Relaxed crystal structures

Ag3SI (R3), relaxed in PBE:
{"group": "R3", "cell": {"a": 6.971, "c": 8.585}, "sites": [["Ag", "9b", 0.0544, 0.4561, 0], ["S", "3a", 0, 0, 0.5574], ["I", "3a", 0, 0, 0.0165]]}

LuSI (R-3m), relaxed in PBE:
{"group": "R-3m", "cell": {"a": 4.394, "c": 35.707}, "sites": [["Lu", "6c", 0, 0, 0.3826], ["S", "6c", 0, 0, 0.3049], ["I", "6c", 0, 0, 0.1051]]}

TbSI (Pca21), relaxed in PBE:
{"group": "Pca2_1", "cell": {"a": 7.131, "b": 7.034, "c": 6.933}, "sites": [["Tb", "4a", 0.0305, 0.3362, 0.25], ["S", "4a", 0.2509, 0.5487, -0.0052], ["I", "4a", 0.3935, 0.0913, 0.1592]]}

LuSI (P42/mmc), relaxed in PBE:
{"group": "P4_2/mmc", "cell": {"a": 8.495, "c": 5.337}, "sites": [["Lu", "4j", 0.2383, 0, 0], ["S", "4l", 0.2124, 0, 0.5], ["I", "4k", 0.2378, 0.5, 0.5]]}

Lu3S4I (Cc), relaxed in PBE:
{"group": "Cc", "cell": {"a": 14.042, "b": 6.861, "c": 9.553, "beta": 110.04}, "sites": [["Lu", "4a", 0.99, -0.0047, 0], ["Lu", "4a", 0.1298, 0.5328, 0.2271], ["Lu", "4a", 0.9101, 0.5209, 0.8216], ["S", "4a", 0.9432, 0.3416, 0.0783], ["S", "4a", 0.0063, 0.8073, 0.2602], ["S", "4a", 0.0927, 0.3248, 0.4537], ["S", "4a", 0.8178, 0.8422, 0.8499], ["I", "4a", 0.2096, 0.8437, 0.6444]]}

Pb7S2I10 (Pm), relaxed in PBE:
{"group": "Pm", "cell": {"a": 12.139, "b": 4.474, "c": 16.09, "beta": 110.46}, "sites": [["Pb", "1a", 0.025, 0, 0.025], ["Pb", "1b", 0.0993, -0.5, 0.7595], ["Pb", "1a", 0.3516, 0, 0.5191], ["Pb", "1a", 0.7097, 0, 1.0508], ["Pb", "1b", 0.9159, 0.5, 0.283], ["Pb", "1b", 0.7104, 0.5, 0.5161], ["Pb", "1a", 0.3356, 0, -0.0051], ["S", "1a", 0.1171, 0, -0.1188], ["S", "1a", -0.0763, 0, 0.1702], ["I", "1a", 0.8488, 0, 0.6707], ["I", "1b", 0.8147, 0.5, 0.9334], ["I", "1a", 1.1978, 0, 0.6499], ["I", "1b", 0.2317, 0.5, 0.1152], ["I", "1a", 0.5202, 0, 0.4012], ["I", "1b", 0.6227, -0.5, 0.1585], ["I", "1a", 0.858, 0, 0.4165], ["I", "1b", 0.5363, 0.5, 0.6337], ["I", "1b", 0.3991, 0.5, 0.8779], ["I", "1b", 0.198, 0.5, 0.3776]]}

Pb7S2Br10 (Pm), no spin, relaxed in PBE:
{"group": "Pm", "cell": {"a": 13.498, "b": 4.271, "c": 12.538, "beta": 114.15}, "sites": [["Pb", "1a", 0.025, 0, 0.025], ["Pb", "1a", 0.1407, 0, 0.7755], ["Pb", "1a", 0.0932, 0, 0.3737], ["Pb", "1a", 0.577, 0, 0.7792], ["Pb", "1b", 0.7644, 0.5, 0.1786], ["Pb", "1b", 0.6118, 0.5, 0.4578], ["Pb", "1b", 0.3814, 0.5, 0.0737], ["S", "1a", 0.2301, 0, 0.0091], ["S", "1a", -0.0935, 0, 0.1874], ["Br", "1a", 0.717, 0, 0.6536], ["Br", "1b", 0.7424, 0.5, 0.9232], ["Br", "1b", 0.9891, 0.5, 0.8207], ["Br", "1b", 0.1482, 0.5, 0.2072], ["Br", "1a", 0.4433, 0, 0.3109], ["Br", "1a", 0.5511, 0, 0.0344], ["Br", "1a", 0.7432, 0, 0.3743], ["Br", "1b", 0.4588, 0.5, 0.5967], ["Br", "1b", 0.3097, 0.5, 0.8037], ["Br", "1b", 0.0328, 0.5, 0.499]]}

SmSI (Pca21), relaxed in PBE:
{"group": "Pca2_1", "cell": {"a": 7.226, "b": 7.157, "c": 7.01}, "sites": [["Sm", "4a", 0.03, 0.3342, 0.25], ["S", "4a", 0.2506, 0.5469, 0.9957], ["I", "4a", 0.3962, 0.0925, 0.1597]]}
